Relaxed structures from a DFT study of CHNH adsorbed on Si-terminated tetragonal WSi2(112)

They can include metastable forms and reference structures, such as a clean host or a free molecule. Learned potentials proposed many of the starting structures, and made any amorphous part.

A slab (CH2NSi60W24), relaxed in rev-vdW-DF2 with the first 48 atoms held:
88
Lattice="12.8777 0 0 -3.2607 9.6582 0 0 0 25" pbc="T T F"
Si 3.079 3.092 6
Si 9.518 3.092 6
Si -0.154 6.311 6
Si 6.285 6.311 6
Si 3.051 9.531 6
Si 9.49 9.531 6
Si 5.51 2.3 6.67
Si 11.949 2.3 6.67
Si 2.276 5.519 6.67
Si 8.715 5.519 6.67
Si -0.957 8.739 6.67
Si 5.482 8.739 6.67
W 1.479 1.485 7.322
W 7.918 1.485 7.322
W 4.685 4.705 7.322
W 11.124 4.705 7.322
W 1.451 7.924 7.322
W 7.89 7.924 7.322
Si 3.887 0.671 7.973
Si 10.326 0.671 7.973
Si 0.654 3.89 7.973
Si 7.093 3.89 7.973
Si 3.86 7.109 7.973
Si 10.299 7.109 7.973
Si 3.085 3.098 8.643
Si 9.524 3.098 8.643
Si -0.148 6.317 8.643
Si 6.29 6.317 8.643
Si 3.057 9.537 8.643
Si 9.496 9.537 8.643
W 5.493 2.283 9.294
W 11.932 2.283 9.294
W 2.26 5.503 9.294
W 8.699 5.503 9.294
W -0.973 8.722 9.294
W 5.465 8.722 9.294
Si 1.462 1.468 9.946
Si 7.901 1.468 9.946
Si 4.668 4.688 9.946
Si 11.107 4.688 9.946
Si 1.435 7.907 9.946
Si 7.874 7.907 9.946
Si 3.893 0.676 10.616
Si 10.332 0.676 10.616
Si 0.66 3.896 10.616
Si 7.099 3.896 10.616
Si 3.866 7.115 10.616
Si 10.304 7.115 10.616
W 3.064 3.097 11.304
W 9.513 3.089 11.265
W -0.153 6.301 11.29
W 6.287 6.309 11.274
W 3.048 9.534 11.262
W 9.489 9.53 11.271
Si 5.499 2.308 11.892
Si 11.95 2.285 11.871
Si 2.288 5.489 11.939
Si 8.712 5.51 11.881
Si -0.974 8.738 11.886
Si 5.485 8.741 11.875
Si 1.425 7.937 12.643
Si 7.897 1.46 12.73
Si 11.098 4.688 12.725
Si 1.451 1.465 12.756
Si 4.652 4.699 12.816
Si 7.872 7.908 12.76
W 3.93 0.667 13.169
W 10.349 0.698 13.179
W 0.682 3.918 13.231
W 7.123 3.92 13.174
W 10.342 7.134 13.189
W 3.89 7.172 13.174
Si 3.226 2.976 13.919
Si 9.454 3.107 13.879
Si -0.217 6.282 13.906
Si 6.249 6.306 13.884
Si 3.033 9.502 13.873
Si 9.472 9.556 13.885
Si 11.786 2.511 14.346
Si 5.737 2.191 14.424
Si 8.655 5.684 14.397
Si 5.514 8.805 14.38
Si -0.977 8.853 14.403
Si 2.081 6.048 14.475
C 1.896 3.678 15.135
H 1.619 2.862 15.824
N 2.169 4.918 15.793
H 2.839 4.926 16.565

A slab (CH2NSi60W24), relaxed in rev-vdW-DF2 with the first 48 atoms held:
88
Lattice="12.8777 0 0 -3.2607 9.6582 0 0 0 25" pbc="T T F"
Si 3.079 3.092 6
Si 9.518 3.092 6
Si -0.154 6.311 6
Si 6.285 6.311 6
Si 3.051 9.531 6
Si 9.49 9.531 6
Si 5.51 2.3 6.67
Si 11.949 2.3 6.67
Si 2.276 5.519 6.67
Si 8.715 5.519 6.67
Si -0.957 8.739 6.67
Si 5.482 8.739 6.67
W 1.479 1.485 7.322
W 7.918 1.485 7.322
W 4.685 4.705 7.322
W 11.124 4.705 7.322
W 1.451 7.924 7.322
W 7.89 7.924 7.322
Si 3.887 0.671 7.973
Si 10.326 0.671 7.973
Si 0.654 3.89 7.973
Si 7.093 3.89 7.973
Si 3.86 7.109 7.973
Si 10.299 7.109 7.973
Si 3.085 3.098 8.643
Si 9.524 3.098 8.643
Si -0.148 6.317 8.643
Si 6.29 6.317 8.643
Si 3.057 9.537 8.643
Si 9.496 9.537 8.643
W 5.493 2.283 9.294
W 11.932 2.283 9.294
W 2.26 5.503 9.294
W 8.699 5.503 9.294
W -0.973 8.722 9.294
W 5.465 8.722 9.294
Si 1.462 1.468 9.946
Si 7.901 1.468 9.946
Si 4.668 4.688 9.946
Si 11.107 4.688 9.946
Si 1.435 7.907 9.946
Si 7.874 7.907 9.946
Si 3.893 0.676 10.616
Si 10.332 0.676 10.616
Si 0.66 3.896 10.616
Si 7.099 3.896 10.616
Si 3.866 7.115 10.616
Si 10.304 7.115 10.616
W 3.084 3.096 11.329
W 9.514 3.083 11.261
W -0.154 6.315 11.273
W 6.281 6.308 11.263
W 3.046 9.527 11.284
W 9.486 9.523 11.264
Si 5.513 2.285 11.886
Si 11.924 2.309 11.874
Si 2.252 5.525 11.893
Si 8.726 5.527 11.873
Si -0.96 8.731 11.877
Si 5.493 8.729 11.875
Si 1.421 1.407 12.632
Si 4.726 4.709 12.617
Si 7.896 1.462 12.776
Si 11.088 4.675 12.803
Si 1.45 7.89 12.754
Si 7.861 7.901 12.798
W 3.925 0.73 13.204
W 10.351 0.698 13.174
W 0.679 3.921 13.18
W 7.143 3.913 13.156
W 3.893 7.127 13.185
W 10.332 7.143 13.178
Si 9.519 3.07 13.876
Si -0.142 6.242 13.899
Si 6.266 6.298 13.881
Si 3.011 9.521 13.92
Si 9.496 9.479 13.898
Si 2.74 2.774 14.059
Si -0.727 2.19 14.361
Si 2.677 5.315 14.424
Si 8.731 5.585 14.364
Si -0.663 8.589 14.361
Si 5.418 8.893 14.357
Si 5.502 2.55 14.479
C 3.357 3.788 15.539
N 4.718 3.454 15.785
H 2.646 3.68 16.381
H 5.252 3.993 16.467

A slab (CH2NSi60W24), relaxed in rev-vdW-DF2 with the first 48 atoms held:
88
Lattice="12.8777 0 0 -3.2607 9.6582 0 0 0 25" pbc="T T F"
Si 3.079 3.092 6
Si 9.518 3.092 6
Si -0.154 6.311 6
Si 6.285 6.311 6
Si 3.051 9.531 6
Si 9.49 9.531 6
Si 5.51 2.3 6.67
Si 11.949 2.3 6.67
Si 2.276 5.519 6.67
Si 8.715 5.519 6.67
Si -0.957 8.739 6.67
Si 5.482 8.739 6.67
W 1.479 1.485 7.322
W 7.918 1.485 7.322
W 4.685 4.705 7.322
W 11.124 4.705 7.322
W 1.451 7.924 7.322
W 7.89 7.924 7.322
Si 3.887 0.671 7.973
Si 10.326 0.671 7.973
Si 0.654 3.89 7.973
Si 7.093 3.89 7.973
Si 3.86 7.109 7.973
Si 10.299 7.109 7.973
Si 3.085 3.098 8.643
Si 9.524 3.098 8.643
Si -0.148 6.317 8.643
Si 6.29 6.317 8.643
Si 3.057 9.537 8.643
Si 9.496 9.537 8.643
W 5.493 2.283 9.294
W 11.932 2.283 9.294
W 2.26 5.503 9.294
W 8.699 5.503 9.294
W -0.973 8.722 9.294
W 5.465 8.722 9.294
Si 1.462 1.468 9.946
Si 7.901 1.468 9.946
Si 4.668 4.688 9.946
Si 11.107 4.688 9.946
Si 1.435 7.907 9.946
Si 7.874 7.907 9.946
Si 3.893 0.676 10.616
Si 10.332 0.676 10.616
Si 0.66 3.896 10.616
Si 7.099 3.896 10.616
Si 3.866 7.115 10.616
Si 10.304 7.115 10.616
W 3.073 3.088 11.273
W 9.516 3.099 11.284
W -0.169 6.311 11.303
W 6.282 6.307 11.274
W 3.046 9.522 11.273
W 9.495 9.511 11.288
Si 8.701 5.543 11.845
Si 5.502 2.298 11.869
Si 11.949 2.296 11.892
Si 2.269 5.514 11.892
Si -0.977 8.738 11.894
Si 5.487 8.732 11.885
Si 7.897 1.438 12.743
Si 1.471 7.903 12.709
Si 1.481 1.456 12.753
Si 4.667 4.669 12.75
Si 11.111 4.668 12.758
Si 7.87 7.877 12.804
W 3.942 0.726 13.168
W 10.36 0.701 13.181
W 0.687 3.921 13.188
W 7.1 3.911 13.165
W 3.896 7.146 13.184
W 10.324 7.14 13.301
Si 3.085 3.037 13.892
Si 9.512 2.986 13.886
Si -0.122 6.242 13.917
Si 6.293 6.26 13.892
Si 3.074 9.49 13.893
Si 9.52 9.512 13.887
Si 8.91 5.235 14.325
Si -0.68 2.182 14.415
Si 5.734 2.204 14.369
Si 2.57 5.383 14.405
Si -0.522 8.608 14.379
Si 5.68 8.665 14.405
C 10.136 6.912 15.443
N 9.352 5.937 15.909
H -2.25 7.524 16.222
H 9.22 5.735 16.904

A slab (CH2NSi60W24), relaxed in rev-vdW-DF2 with the first 48 atoms held:
88
Lattice="12.8777 0 0 -3.2607 9.6582 0 0 0 25" pbc="T T F"
Si 3.079 3.092 6
Si 9.518 3.092 6
Si -0.154 6.311 6
Si 6.285 6.311 6
Si 3.051 9.531 6
Si 9.49 9.531 6
Si 5.51 2.3 6.67
Si 11.949 2.3 6.67
Si 2.276 5.519 6.67
Si 8.715 5.519 6.67
Si -0.957 8.739 6.67
Si 5.482 8.739 6.67
W 1.479 1.485 7.322
W 7.918 1.485 7.322
W 4.685 4.705 7.322
W 11.124 4.705 7.322
W 1.451 7.924 7.322
W 7.89 7.924 7.322
Si 3.887 0.671 7.973
Si 10.326 0.671 7.973
Si 0.654 3.89 7.973
Si 7.093 3.89 7.973
Si 3.86 7.109 7.973
Si 10.299 7.109 7.973
Si 3.085 3.098 8.643
Si 9.524 3.098 8.643
Si -0.148 6.317 8.643
Si 6.29 6.317 8.643
Si 3.057 9.537 8.643
Si 9.496 9.537 8.643
W 5.493 2.283 9.294
W 11.932 2.283 9.294
W 2.26 5.503 9.294
W 8.699 5.503 9.294
W -0.973 8.722 9.294
W 5.465 8.722 9.294
Si 1.462 1.468 9.946
Si 7.901 1.468 9.946
Si 4.668 4.688 9.946
Si 11.107 4.688 9.946
Si 1.435 7.907 9.946
Si 7.874 7.907 9.946
Si 3.893 0.676 10.616
Si 10.332 0.676 10.616
Si 0.66 3.896 10.616
Si 7.099 3.896 10.616
Si 3.866 7.115 10.616
Si 10.304 7.115 10.616
W 3.087 3.092 11.296
W 9.511 3.086 11.266
W -0.157 6.312 11.299
W 6.284 6.303 11.266
W 3.044 9.528 11.273
W 9.491 9.525 11.271
Si 5.513 2.296 11.879
Si 11.934 2.291 11.871
Si 2.257 5.524 11.868
Si 8.706 5.521 11.88
Si -0.968 8.738 11.872
Si 5.484 8.739 11.876
Si 1.465 1.457 12.748
Si 11.1 4.649 12.696
Si 4.688 4.683 12.74
Si 1.456 7.891 12.722
Si 7.902 1.456 12.77
Si 7.877 7.888 12.781
W 3.918 0.715 13.178
W 10.36 0.699 13.185
W 0.682 3.924 13.155
W 7.12 3.923 13.18
W 3.885 7.13 13.176
W 10.352 7.132 13.2
Si 9.536 3.041 13.886
Si 3.068 3.064 13.921
Si 6.291 6.276 13.88
Si 3.05 9.487 13.883
Si 9.51 9.485 13.885
Si -0.326 6.104 14.117
Si -0.702 8.634 14.332
Si -0.685 2.2 14.36
Si 5.66 2.248 14.378
Si 2.463 5.426 14.418
Si 8.934 5.401 14.384
Si 5.606 8.694 14.369
C 0.411 6.402 15.813
N 1.659 5.956 15.995
H -0.082 6.943 16.633
H 2.155 6.193 16.857
